Relaxed structures from a DFT study of ZnEt2 adsorbed on bare NiSi(010), in the setting Pnma, whose b is the shortest axis

They can include metastable forms and reference structures, such as a clean host or a free molecule. Learned potentials proposed many of the starting structures, and made any amorphous part.

A slab (C4H10Ni80Si80Zn), relaxed in r2SCAN+rVV10 with the first 64 atoms held:
175
Lattice="15.057 0 0 -1.2938 15.0013 0 0 0 31" pbc="T T F"
Si 0.959 0.353 5
Si 8.488 0.353 5
Si 4.033 0.986 5
Si 11.562 0.986 5
Ni 6.283 1.199 5
Ni 13.811 1.199 5
Ni 0.978 2.612 5
Ni 8.506 2.612 5
Si 4.4 4.103 5
Si 11.929 4.103 5
Si -0.054 4.736 5
Si 7.474 4.736 5
Ni 2.195 4.949 5
Ni 9.724 4.949 5
Ni 4.419 6.363 5
Ni 11.947 6.363 5
Si 0.312 7.853 5
Si 7.841 7.853 5
Si 3.386 8.487 5
Si 10.915 8.487 5
Ni 5.636 8.699 5
Ni 13.165 8.699 5
Ni 0.331 10.113 5
Ni 7.859 10.113 5
Si 3.753 11.604 5
Si 11.282 11.604 5
Si -0.701 12.237 5
Si 6.827 12.237 5
Ni 1.548 12.45 5
Ni 9.077 12.45 5
Ni 3.772 13.863 5
Ni 11.3 13.863 5
Ni 2.463 1.138 6.674
Ni 9.991 1.138 6.674
Ni 4.686 2.551 6.674
Ni 12.215 2.551 6.674
Si 6.936 2.764 6.674
Si 14.464 2.764 6.674
Si 2.482 3.398 6.674
Si 10.01 3.398 6.674
Ni 5.904 4.888 6.674
Ni 13.432 4.888 6.674
Ni 0.599 6.302 6.674
Ni 8.127 6.302 6.674
Si 2.848 6.515 6.674
Si 10.377 6.515 6.674
Si 5.922 7.148 6.674
Si 13.451 7.148 6.674
Ni 1.816 8.639 6.674
Ni 9.344 8.639 6.674
Ni 4.04 10.052 6.674
Ni 11.568 10.052 6.674
Si 6.289 10.265 6.674
Si 13.818 10.265 6.674
Si 1.835 10.898 6.674
Si 9.363 10.898 6.674
Ni 5.257 12.389 6.674
Ni 12.785 12.389 6.674
Ni -0.048 13.802 6.674
Ni 7.48 13.802 6.674
Si 2.201 14.015 6.674
Si 9.73 14.015 6.674
Si 5.275 14.649 6.674
Si 12.804 14.649 6.674
Si 8.365 0.457 8.197
Si 11.701 0.878 8.194
Si 11.804 4.221 8.187
Si 0.069 4.624 8.195
Si 0.19 7.97 8.194
Si 3.506 8.381 8.197
Si 3.638 11.708 8.2
Si 6.946 12.126 8.198
Ni 11.895 6.456 8.346
Ni 3.727 13.943 8.348
Si 1.055 0.294 8.419
Si 3.979 1.056 8.404
Ni 13.929 1.157 8.395
Ni 6.228 1.274 8.37
Ni 1.064 2.563 8.351
Ni 8.45 2.697 8.356
Si 4.473 4.04 8.423
Si 7.41 4.813 8.419
Ni 2.286 4.892 8.389
Ni 9.664 5.03 8.372
Ni 4.496 6.309 8.375
Si 7.928 7.799 8.422
Si 10.85 8.57 8.424
Ni 5.728 8.657 8.352
Ni 13.107 8.784 8.367
Ni 7.943 10.064 8.371
Ni 0.279 10.207 8.357
Si 11.368 11.544 8.425
Si -0.763 12.323 8.426
Ni 9.17 12.404 8.352
Ni 1.494 12.526 8.366
Ni 11.388 13.81 8.361
Ni 10.009 1.126 9.611
Ni 12.227 2.582 9.615
Ni 13.442 4.887 9.623
Ni 0.581 6.322 9.633
Ni 1.826 8.638 9.638
Ni 4.031 10.062 9.645
Ni 5.271 12.374 9.641
Ni 7.473 13.809 9.636
Si 10.091 3.356 9.897
Si 2.801 6.599 9.908
Si 13.511 7.126 9.91
Si 6.255 10.332 9.918
Si 1.911 10.874 9.916
Si 9.694 14.083 9.907
Si 5.351 14.608 9.914
Si 14.49 2.88 9.97
Ni 2.562 1.098 10.223
Ni 4.657 2.605 10.243
Si 6.956 2.683 10.17
Si 2.263 3.364 10.237
Ni 5.969 4.884 10.234
Ni 8.123 6.375 10.243
Si 10.417 6.459 10.157
Si 5.863 7.18 10.159
Ni 9.419 8.641 10.249
Si 13.855 10.193 10.17
Si 9.29 10.932 10.165
Si 2.254 13.912 10.17
Si 12.702 14.648 10.177
Ni 11.56 10.127 10.253
Ni 12.863 12.38 10.255
Ni -0.053 13.884 10.263
Si 0.633 0.807 11.498
Ni 13.48 1.524 11.497
Ni 8.857 2.343 11.504
Si 4.082 4.449 11.533
Ni 1.893 5.273 11.5
Ni 12.296 6.095 11.526
Ni 5.348 9.017 11.525
Ni 0.679 9.858 11.525
Ni 8.785 12.777 11.527
Ni 4.136 13.582 11.535
Si 8.736 0.013 11.591
Si 4.423 0.696 11.625
Ni 6.622 0.993 11.61
Si 11.179 1.177 11.58
Si 12.122 3.773 11.561
Si 7.835 4.465 11.615
Ni 10.029 4.765 11.578
Si -0.43 5.044 11.558
Ni 4.21 6.66 11.585
Si 0.549 7.547 11.585
Si 7.548 8.199 11.635
Si 11.281 8.22 11.644
Ni 13.483 8.512 11.61
Si 3.043 8.685 11.59
Ni 7.647 10.42 11.608
Si 3.997 11.26 11.605
Si 10.979 11.949 11.641
Si -0.322 11.972 11.636
Ni 1.884 12.247 11.626
Si 6.479 12.442 11.595
Ni 11.061 14.172 11.625
Ni 0.641 2.999 11.948
Zn 13.95 2.932 13.549
H 2.371 2.626 13.554
C 1.368 2.946 13.865
H 1.899 5.052 14.042
H 1.007 2.14 14.518
H 10.948 3.034 14.515
C 1.452 4.254 14.644
H 11.532 1.42 14.888
H 0.472 4.618 14.966
C 11.569 2.463 15.212
C 12.997 2.994 15.261
H 2.067 4.139 15.544
H 13.011 4.038 15.589
H 13.602 2.428 15.976
H 11.083 2.516 16.192

A slab (C4H10Ni80Si80Zn), relaxed in r2SCAN+rVV10 with the first 64 atoms held:
175
Lattice="15.057 0 0 -1.2938 15.0013 0 0 0 31" pbc="T T F"
Si 0.959 0.353 5
Si 8.488 0.353 5
Si 4.033 0.986 5
Si 11.562 0.986 5
Ni 6.283 1.199 5
Ni 13.811 1.199 5
Ni 0.978 2.612 5
Ni 8.506 2.612 5
Si 4.4 4.103 5
Si 11.929 4.103 5
Si -0.054 4.736 5
Si 7.474 4.736 5
Ni 2.195 4.949 5
Ni 9.724 4.949 5
Ni 4.419 6.363 5
Ni 11.947 6.363 5
Si 0.312 7.853 5
Si 7.841 7.853 5
Si 3.386 8.487 5
Si 10.915 8.487 5
Ni 5.636 8.699 5
Ni 13.165 8.699 5
Ni 0.331 10.113 5
Ni 7.859 10.113 5
Si 3.753 11.604 5
Si 11.282 11.604 5
Si -0.701 12.237 5
Si 6.827 12.237 5
Ni 1.548 12.45 5
Ni 9.077 12.45 5
Ni 3.772 13.863 5
Ni 11.3 13.863 5
Ni 2.463 1.138 6.674
Ni 9.991 1.138 6.674
Ni 4.686 2.551 6.674
Ni 12.215 2.551 6.674
Si 6.936 2.764 6.674
Si 14.464 2.764 6.674
Si 2.482 3.398 6.674
Si 10.01 3.398 6.674
Ni 5.904 4.888 6.674
Ni 13.432 4.888 6.674
Ni 0.599 6.302 6.674
Ni 8.127 6.302 6.674
Si 2.848 6.515 6.674
Si 10.377 6.515 6.674
Si 5.922 7.148 6.674
Si 13.451 7.148 6.674
Ni 1.816 8.639 6.674
Ni 9.344 8.639 6.674
Ni 4.04 10.052 6.674
Ni 11.568 10.052 6.674
Si 6.289 10.265 6.674
Si 13.818 10.265 6.674
Si 1.835 10.898 6.674
Si 9.363 10.898 6.674
Ni 5.257 12.389 6.674
Ni 12.785 12.389 6.674
Ni -0.048 13.802 6.674
Ni 7.48 13.802 6.674
Si 2.201 14.015 6.674
Si 9.73 14.015 6.674
Si 5.275 14.649 6.674
Si 12.804 14.649 6.674
Si 8.357 0.47 8.188
Si 11.697 0.866 8.189
Si 11.799 4.225 8.186
Si 0.073 4.625 8.192
Si 0.187 7.966 8.191
Si 3.511 8.373 8.191
Si 3.632 11.735 8.19
Si 6.953 12.12 8.186
Ni 8.461 2.696 8.349
Ni 4.495 6.314 8.342
Ni 9.174 12.404 8.349
Si 1.054 0.307 8.418
Si 3.963 1.082 8.442
Ni 13.918 1.148 8.379
Ni 6.228 1.277 8.366
Ni 1.072 2.568 8.385
Si 4.481 4.048 8.415
Si 7.411 4.798 8.418
Ni 2.294 4.909 8.356
Ni 9.66 5.03 8.365
Ni 11.89 6.458 8.361
Si 7.921 7.78 8.432
Ni 5.734 8.648 8.371
Si 10.846 8.568 8.42
Ni 13.103 8.778 8.371
Ni 7.943 10.054 8.371
Ni 0.273 10.202 8.354
Si 11.371 11.547 8.423
Si -0.773 12.316 8.419
Ni 1.484 12.529 8.356
Ni 11.397 13.812 8.386
Ni 3.719 13.976 8.384
Ni 10.012 1.125 9.612
Ni 12.189 2.571 9.608
Ni 13.438 4.882 9.618
Ni 0.588 6.314 9.621
Ni 1.828 8.626 9.617
Ni 4.027 10.073 9.604
Ni 5.282 12.413 9.619
Ni 7.476 13.818 9.6
Si 14.414 2.84 9.894
Si 10.068 3.367 9.909
Si 2.814 6.577 9.909
Si 13.532 7.115 9.912
Si 6.242 10.356 9.897
Si 1.91 10.863 9.899
Si 9.695 14.081 9.907
Si 5.379 14.681 9.978
Ni 4.68 2.618 10.224
Si 6.992 2.633 10.183
Si 2.475 3.459 10.188
Ni 5.948 4.847 10.183
Si 10.386 6.419 10.175
Si 5.814 7.113 10.174
Ni 9.41 8.626 10.242
Ni 11.552 10.122 10.246
Si 13.845 10.177 10.167
Si 9.283 10.92 10.162
Ni -0.062 13.862 10.206
Si 2.198 13.91 10.154
Si 12.796 14.707 10.216
Ni 2.522 1.142 10.299
Ni 8.1 6.337 10.256
Ni 12.86 12.39 10.253
Si 8.803 0.006 11.54
Si 4.418 0.682 11.545
Ni 13.527 1.555 11.495
Ni 8.88 2.333 11.525
Ni 0.776 2.921 11.545
Ni 1.888 5.286 11.527
Ni 12.283 6.086 11.503
Ni 5.331 9.007 11.471
Ni 0.691 9.827 11.512
Ni 8.765 12.777 11.513
Ni 4.091 13.588 11.481
Si 11.236 1.21 11.566
Si 12.142 3.767 11.579
Ni 10.003 4.739 11.609
Si -0.412 4.932 11.577
Ni 4.154 6.687 11.629
Si 0.554 7.502 11.588
Si 7.518 8.175 11.584
Si 11.293 8.206 11.6
Ni 13.495 8.496 11.612
Si 3.017 8.736 11.58
Ni 7.634 10.395 11.587
Si 3.999 11.259 11.572
Si -0.307 11.944 11.589
Si 10.972 11.962 11.603
Ni 1.887 12.23 11.615
Si 6.469 12.415 11.576
Ni 11.099 14.176 11.584
Si 7.762 4.481 11.727
Si 0.724 0.66 11.796
Ni 6.652 0.971 11.834
Si 4.096 4.439 11.829
Zn 5.813 3.091 12.753
C 0.964 0.055 13.581
H 0.567 14.428 13.607
H 13.311 13.407 13.689
H 6.657 0.587 13.794
C 6.523 1.658 14.045
H 8.633 2.179 14.136
H 1.201 0.963 14.15
C 13.534 14.343 14.21
H 12.634 14.963 14.165
H 5.629 1.647 14.68
C 7.753 2.162 14.788
H 7.62 3.179 15.163
H 13.724 14.1 15.259
H 7.99 1.517 15.64

A slab (C4H10Ni80Si80Zn), relaxed in r2SCAN+rVV10 with the first 64 atoms held:
175
Lattice="15.057 0 0 -1.2938 15.0013 0 0 0 31" pbc="T T F"
Si 0.959 0.353 5
Si 8.488 0.353 5
Si 4.033 0.986 5
Si 11.562 0.986 5
Ni 6.283 1.199 5
Ni 13.811 1.199 5
Ni 0.978 2.612 5
Ni 8.506 2.612 5
Si 4.4 4.103 5
Si 11.929 4.103 5
Si -0.054 4.736 5
Si 7.474 4.736 5
Ni 2.195 4.949 5
Ni 9.724 4.949 5
Ni 4.419 6.363 5
Ni 11.947 6.363 5
Si 0.312 7.853 5
Si 7.841 7.853 5
Si 3.386 8.487 5
Si 10.915 8.487 5
Ni 5.636 8.699 5
Ni 13.165 8.699 5
Ni 0.331 10.113 5
Ni 7.859 10.113 5
Si 3.753 11.604 5
Si 11.282 11.604 5
Si -0.701 12.237 5
Si 6.827 12.237 5
Ni 1.548 12.45 5
Ni 9.077 12.45 5
Ni 3.772 13.863 5
Ni 11.3 13.863 5
Ni 2.463 1.138 6.674
Ni 9.991 1.138 6.674
Ni 4.686 2.551 6.674
Ni 12.215 2.551 6.674
Si 6.936 2.764 6.674
Si 14.464 2.764 6.674
Si 2.482 3.398 6.674
Si 10.01 3.398 6.674
Ni 5.904 4.888 6.674
Ni 13.432 4.888 6.674
Ni 0.599 6.302 6.674
Ni 8.127 6.302 6.674
Si 2.848 6.515 6.674
Si 10.377 6.515 6.674
Si 5.922 7.148 6.674
Si 13.451 7.148 6.674
Ni 1.816 8.639 6.674
Ni 9.344 8.639 6.674
Ni 4.04 10.052 6.674
Ni 11.568 10.052 6.674
Si 6.289 10.265 6.674
Si 13.818 10.265 6.674
Si 1.835 10.898 6.674
Si 9.363 10.898 6.674
Ni 5.257 12.389 6.674
Ni 12.785 12.389 6.674
Ni -0.048 13.802 6.674
Ni 7.48 13.802 6.674
Si 2.201 14.015 6.674
Si 9.73 14.015 6.674
Si 5.275 14.649 6.674
Si 12.804 14.649 6.674
Si 8.357 0.472 8.184
Si 11.692 0.868 8.184
Si 11.802 4.224 8.19
Si 0.076 4.629 8.193
Si 0.19 7.964 8.195
Si 3.511 8.364 8.191
Si 3.624 11.741 8.188
Si 6.964 12.115 8.176
Ni 8.46 2.699 8.348
Ni 4.495 6.302 8.343
Ni 9.179 12.403 8.348
Si 1.051 0.303 8.417
Si 3.981 1.087 8.421
Ni 13.91 1.153 8.362
Ni 6.23 1.282 8.365
Ni 1.065 2.57 8.383
Si 4.488 4.022 8.449
Si 7.408 4.797 8.419
Ni 2.299 4.902 8.364
Ni 9.661 5.029 8.366
Ni 11.89 6.46 8.361
Si 7.921 7.78 8.431
Ni 5.734 8.643 8.374
Si 10.846 8.569 8.422
Ni 13.104 8.779 8.371
Ni 7.948 10.051 8.373
Ni 0.275 10.202 8.355
Si 11.37 11.541 8.421
Si -0.766 12.321 8.424
Ni 1.487 12.543 8.388
Ni 11.39 13.807 8.361
Ni 3.719 13.985 8.389
Ni 10.013 1.122 9.605
Ni 12.197 2.566 9.614
Ni 13.44 4.889 9.618
Ni 0.592 6.315 9.634
Ni 1.83 8.622 9.623
Ni 4.027 10.069 9.593
Ni 5.288 12.407 9.583
Ni 7.475 13.818 9.588
Si 14.415 2.854 9.9
Si 10.067 3.362 9.905
Si 2.821 6.572 9.913
Si 13.533 7.12 9.915
Si 6.239 10.362 9.89
Si 1.91 10.858 9.899
Si 9.698 14.079 9.904
Si 5.362 14.675 9.966
Ni 2.528 1.16 10.202
Si 6.981 2.62 10.184
Si 2.486 3.469 10.197
Ni 5.946 4.836 10.189
Si 10.386 6.428 10.172
Si 5.808 7.105 10.174
Ni 9.409 8.633 10.242
Si 13.847 10.18 10.17
Si 9.284 10.93 10.165
Ni 12.857 12.377 10.249
Ni -0.049 13.884 10.247
Si 2.258 14.016 10.194
Si 12.691 14.652 10.166
Ni 4.666 2.593 10.311
Ni 8.101 6.338 10.253
Ni 11.55 10.128 10.254
Si 0.623 0.744 11.524
Ni 13.496 1.529 11.494
Ni 8.88 2.325 11.516
Ni 1.9 5.301 11.55
Ni 12.281 6.09 11.504
Ni 5.332 9.008 11.461
Ni 0.687 9.839 11.512
Si 3.982 11.272 11.547
Ni 8.757 12.783 11.511
Ni 4.15 13.575 11.49
Si 7.486 14.999 11.531
Si 11.199 1.21 11.579
Ni 0.777 2.946 11.562
Si 12.139 3.775 11.567
Ni 10.005 4.741 11.6
Si -0.405 4.957 11.572
Ni 4.158 6.684 11.639
Si 0.558 7.514 11.597
Si 7.514 8.19 11.566
Si 11.291 8.211 11.602
Ni 13.494 8.499 11.616
Si 3.022 8.734 11.585
Ni 7.625 10.413 11.583
Si -0.316 11.965 11.598
Si 10.966 11.96 11.631
Ni 1.873 12.282 11.565
Si 6.451 12.442 11.565
Ni 11.054 14.18 11.626
Si 7.772 4.486 11.713
Si 4.333 0.692 11.837
Ni 6.635 0.964 11.81
Si 4.095 4.435 11.862
Zn 5.873 3.112 12.74
H 2.416 0.724 13.414
C 3.499 0.677 13.557
H 6.755 0.632 13.781
C 6.656 1.71 14.027
H 8.779 2.208 13.956
H 2.177 13.545 13.963
H 3.759 1.613 14.063
C 2.561 14.467 14.415
H 3.64 14.34 14.526
H 5.823 1.722 14.736
C 7.947 2.198 14.67
H 7.853 3.217 15.051
H 2.124 14.551 15.413
H 8.244 1.549 15.5

A slab (C4H10Ni80Si80Zn), relaxed in rev-vdW-DF2 with the first 64 atoms held:
175
Lattice="15.1925 0 0 -1.3054 15.1363 0 0 0 31.279" pbc="T T F"
Si 0.968 0.356 5.045
Si 8.564 0.356 5.045
Si 4.069 0.995 5.045
Si 11.666 0.995 5.045
Ni 6.34 1.21 5.045
Ni 13.935 1.21 5.045
Ni 0.987 2.635 5.045
Ni 8.583 2.635 5.045
Si 4.44 4.14 5.045
Si 12.036 4.14 5.045
Si -0.054 4.779 5.045
Si 7.541 4.779 5.045
Ni 2.215 4.993 5.045
Ni 9.812 4.993 5.045
Ni 4.459 6.42 5.045
Ni 12.055 6.42 5.045
Si 0.315 7.924 5.045
Si 7.912 7.924 5.045
Si 3.417 8.563 5.045
Si 11.013 8.563 5.045
Ni 5.687 8.777 5.045
Ni 13.284 8.777 5.045
Ni 0.334 10.204 5.045
Ni 7.93 10.204 5.045
Si 3.787 11.708 5.045
Si 11.383 11.708 5.045
Si -0.707 12.347 5.045
Si 6.888 12.347 5.045
Ni 1.562 12.562 5.045
Ni 9.159 12.562 5.045
Ni 3.806 13.988 5.045
Ni 11.402 13.988 5.045
Ni 2.485 1.148 6.734
Ni 10.081 1.148 6.734
Ni 4.728 2.574 6.734
Ni 12.325 2.574 6.734
Si 6.998 2.789 6.734
Si 14.594 2.789 6.734
Si 2.504 3.429 6.734
Si 10.1 3.429 6.734
Ni 5.957 4.932 6.734
Ni 13.553 4.932 6.734
Ni 0.604 6.359 6.734
Ni 8.2 6.359 6.734
Si 2.874 6.574 6.734
Si 10.47 6.574 6.734
Si 5.975 7.212 6.734
Si 13.572 7.212 6.734
Ni 1.832 8.717 6.734
Ni 9.428 8.717 6.734
Ni 4.076 10.143 6.734
Ni 11.672 10.143 6.734
Si 6.346 10.357 6.734
Si 13.942 10.357 6.734
Si 1.851 10.996 6.734
Si 9.447 10.996 6.734
Ni 5.304 12.5 6.734
Ni 12.9 12.5 6.734
Ni -0.048 13.926 6.734
Ni 7.547 13.926 6.734
Si 2.221 14.141 6.734
Si 9.818 14.141 6.734
Si 5.323 14.781 6.734
Si 12.919 14.781 6.734
Si 8.464 0.457 8.283
Si 11.8 0.906 8.281
Si 11.924 4.255 8.267
Si 0.07 4.691 8.275
Si 0.218 8.033 8.284
Si 3.525 8.479 8.29
Si 3.692 11.805 8.287
Si 6.999 12.256 8.285
Ni 6.297 1.278 8.432
Ni 1.06 2.595 8.43
Ni 8.531 2.719 8.432
Ni 9.758 5.071 8.444
Ni 4.528 6.378 8.446
Ni 12.002 6.516 8.411
Ni 5.772 8.737 8.421
Ni 13.237 8.858 8.433
Ni 8.006 10.164 8.439
Ni 0.286 10.292 8.427
Ni 9.247 12.518 8.422
Ni 1.518 12.632 8.436
Ni 11.482 13.942 8.425
Ni 3.765 14.063 8.415
Si 1.071 0.311 8.485
Si 4.03 1.073 8.475
Ni 14.052 1.172 8.465
Si 4.529 4.095 8.482
Ni 2.305 4.939 8.463
Si 7.486 4.864 8.491
Si 8.006 7.884 8.489
Si 10.962 8.659 8.492
Si 11.476 11.661 8.492
Si -0.756 12.44 8.492
Ni 10.107 1.132 9.737
Ni 12.338 2.612 9.732
Ni 13.566 4.941 9.705
Ni 0.585 6.384 9.773
Ni 1.843 8.709 9.774
Ni 4.062 10.157 9.773
Ni 5.321 12.484 9.763
Ni 7.535 13.938 9.756
Si 10.177 3.385 9.983
Si 2.828 6.639 10.006
Si 13.613 7.195 9.992
Si 6.307 10.409 10.002
Si 1.908 10.967 10.005
Si 9.78 14.192 9.991
Si 5.381 14.741 10
Si 14.61 2.905 10.069
Si 7.013 2.697 10.246
Si 10.515 6.518 10.235
Si 5.917 7.242 10.233
Si 13.974 10.292 10.242
Si 9.375 11.028 10.242
Si 2.282 14.041 10.244
Si 12.813 14.771 10.24
Ni 2.587 1.104 10.305
Ni 4.702 2.625 10.291
Si 2.289 3.376 10.291
Ni 6.029 4.926 10.321
Ni 8.198 6.433 10.315
Ni 9.5 8.719 10.319
Ni 11.663 10.216 10.322
Ni 12.975 12.493 10.322
Ni -0.044 14.003 10.324
Si 0.663 0.758 11.611
Ni 13.643 1.492 11.571
Ni 8.914 2.385 11.605
Si 4.149 4.467 11.636
Ni 1.939 5.245 11.611
Ni 12.394 6.164 11.633
Ni 5.43 9.065 11.632
Ni 0.642 9.981 11.637
Ni 8.886 12.867 11.633
Ni 4.149 13.731 11.65
Si 8.783 0.038 11.716
Ni 6.653 1.012 11.711
Si 11.324 1.171 11.708
Si 12.222 3.824 11.696
Si 7.905 4.524 11.703
Ni 10.113 4.82 11.668
Si -0.429 5.095 11.663
Ni 4.267 6.699 11.683
Si 0.496 7.657 11.72
Ni 13.561 8.611 11.696
Si 3.11 8.733 11.716
Ni 7.731 10.486 11.695
Si 3.985 11.395 11.731
Ni 1.864 12.379 11.712
Si 6.565 12.518 11.72
Ni 11.175 14.271 11.713
Si 4.429 0.728 11.75
Si 7.645 8.246 11.752
Si 11.346 8.318 11.758
Si 11.102 12.029 11.751
Si -0.362 12.111 11.75
Ni 0.659 3 12.027
Zn 2.665 3.272 13.358
H 6.03 2.891 13.618
H 14.868 3.034 13.915
C 0.727 2.856 14.218
H 0.445 0.698 14.382
H 5.614 4.443 14.382
C 5.554 3.35 14.505
C 4.126 2.866 14.686
H 4.094 1.771 14.806
H 0.953 3.719 14.874
C 0.831 1.538 14.984
H 1.863 1.283 15.268
H 6.184 3.083 15.371
H 3.67 3.308 15.59
H 0.237 1.573 15.912

A slab (C4H10Ni80Si80Zn), relaxed in vdW-DF2 with the first 64 atoms held:
175
Lattice="15.6532 0 0 -1.345 15.5953 0 0 0 32.2276" pbc="T T F"
Si 0.997 0.367 5.198
Si 8.824 0.367 5.198
Si 4.193 1.025 5.198
Si 12.02 1.025 5.198
Ni 6.532 1.247 5.198
Ni 14.358 1.247 5.198
Ni 1.017 2.715 5.198
Ni 8.843 2.715 5.198
Si 4.574 4.266 5.198
Si 12.401 4.266 5.198
Si -0.056 4.923 5.198
Si 7.77 4.923 5.198
Ni 2.282 5.145 5.198
Ni 10.109 5.145 5.198
Ni 4.594 6.615 5.198
Ni 12.42 6.615 5.198
Si 0.324 8.164 5.198
Si 8.151 8.164 5.198
Si 3.52 8.823 5.198
Si 11.347 8.823 5.198
Ni 5.859 9.043 5.198
Ni 13.686 9.043 5.198
Ni 0.344 10.514 5.198
Ni 8.17 10.514 5.198
Si 3.902 12.063 5.198
Si 11.729 12.063 5.198
Si -0.729 12.722 5.198
Si 7.097 12.722 5.198
Ni 1.609 12.943 5.198
Ni 9.436 12.943 5.198
Ni 3.921 14.412 5.198
Ni 11.748 14.412 5.198
Ni 2.56 1.183 6.938
Ni 10.387 1.183 6.938
Ni 4.872 2.652 6.938
Ni 12.699 2.652 6.938
Si 7.211 2.873 6.938
Si 15.037 2.873 6.938
Si 2.58 3.533 6.938
Si 10.406 3.533 6.938
Ni 6.138 5.082 6.938
Ni 13.964 5.082 6.938
Ni 0.623 6.552 6.938
Ni 8.449 6.552 6.938
Si 2.961 6.773 6.938
Si 10.788 6.773 6.938
Si 6.157 7.431 6.938
Si 13.984 7.431 6.938
Ni 1.888 8.981 6.938
Ni 9.714 8.981 6.938
Ni 4.2 10.45 6.938
Ni 12.026 10.45 6.938
Si 6.538 10.672 6.938
Si 14.365 10.672 6.938
Si 1.908 11.33 6.938
Si 9.734 11.33 6.938
Ni 5.465 12.88 6.938
Ni 13.291 12.88 6.938
Ni -0.05 14.349 6.938
Ni 7.776 14.349 6.938
Si 2.288 14.57 6.938
Si 10.115 14.57 6.938
Si 5.484 15.229 6.938
Si 13.311 15.229 6.938
Si 1.007 0.417 8.632
Si 8.83 0.405 8.644
Si 4.23 1.04 8.639
Si 12.069 1.047 8.646
Si 4.573 4.311 8.634
Si -0.015 4.932 8.643
Si 7.819 4.937 8.636
Si 0.345 8.207 8.644
Si 8.164 8.211 8.642
Si 3.562 8.838 8.648
Si 11.39 8.837 8.646
Si 11.734 12.103 8.642
Si -0.684 12.733 8.642
Si 7.134 12.738 8.649
Ni 6.549 1.222 8.662
Ni 14.389 1.227 8.672
Ni 0.988 2.738 8.666
Ni 8.818 2.732 8.664
Si 12.423 4.301 8.653
Ni 2.299 5.119 8.676
Ni 10.138 5.118 8.665
Ni 4.567 6.635 8.667
Ni 12.395 6.633 8.658
Ni 5.881 9.024 8.658
Ni 13.713 9.015 8.667
Ni 0.321 10.531 8.666
Ni 8.143 10.535 8.665
Si 3.918 12.105 8.65
Ni 1.634 12.914 8.665
Ni 9.454 12.918 8.662
Ni 3.892 14.434 8.666
Ni 11.72 14.429 8.656
Ni 2.607 1.176 10.381
Ni 10.444 1.17 10.367
Ni 4.833 2.708 10.359
Ni 12.703 2.718 10.398
Si 7.146 2.886 10.38
Si 2.503 3.459 10.425
Si 10.435 3.481 10.388
Ni 6.202 5.081 10.352
Ni 14.03 5.07 10.38
Ni 0.63 6.61 10.378
Ni 8.432 6.616 10.373
Si 2.927 6.757 10.418
Si 10.742 6.793 10.383
Si 6.184 7.398 10.381
Si 14.007 7.383 10.39
Ni 1.958 8.958 10.395
Ni 9.775 8.971 10.377
Ni 4.185 10.507 10.386
Ni 12.007 10.511 10.377
Si 6.492 10.685 10.395
Si 14.314 10.688 10.389
Si 1.931 11.277 10.392
Si 9.751 11.285 10.389
Ni 5.524 12.867 10.392
Ni 13.354 12.866 10.374
Ni -0.06 14.414 10.368
Ni 7.754 14.407 10.381
Si 2.248 14.588 10.395
Si 10.06 14.578 10.384
Si 5.498 15.183 10.393
Si 13.313 15.168 10.373
Si 15.056 2.898 10.467
Ni 6.568 1.248 11.919
Ni 14.373 1.224 11.885
Ni 8.829 2.753 11.897
Ni 10.131 5.149 11.898
Ni 4.616 6.653 11.919
Ni 12.415 6.655 11.913
Ni 5.907 9.042 11.926
Ni 13.717 9.042 11.91
Ni 8.171 10.545 11.919
Ni 0.336 10.554 11.909
Ni 1.641 12.943 11.909
Ni 9.473 12.94 11.919
Ni 11.736 14.439 11.913
Ni 3.914 14.459 11.922
Si 0.904 0.486 11.98
Si 4.564 4.372 12.007
Si 0.042 4.916 12.023
Ni 2.321 5.077 11.988
Si 8.759 0.461 12.066
Si 12.099 0.947 12.052
Si 4.285 0.978 12.085
Si 12.31 4.369 12.058
Si 7.857 4.863 12.06
Si 8.089 8.249 12.076
Si 0.25 8.266 12.068
Si 3.633 8.758 12.071
Si 11.439 8.764 12.068
Si 11.657 12.148 12.073
Si 3.828 12.164 12.071
Si -0.635 12.665 12.065
Si 7.198 12.654 12.073
Ni 0.888 2.75 12.459
Zn 2.932 3.313 13.922
H 14.736 2.854 14.277
C 0.147 2.671 14.448
H 15.468 0.543 14.844
H 0.532 3.544 14.98
H 5.682 2.154 15.115
H 5.786 3.911 15.235
C 0.343 1.393 15.281
H 1.394 1.112 15.383
C 5.344 3.021 15.692
C 3.809 3.106 15.746
H 3.373 2.214 16.202
H -0.053 1.543 16.294
H 3.476 3.976 16.319
H 5.768 2.927 16.698
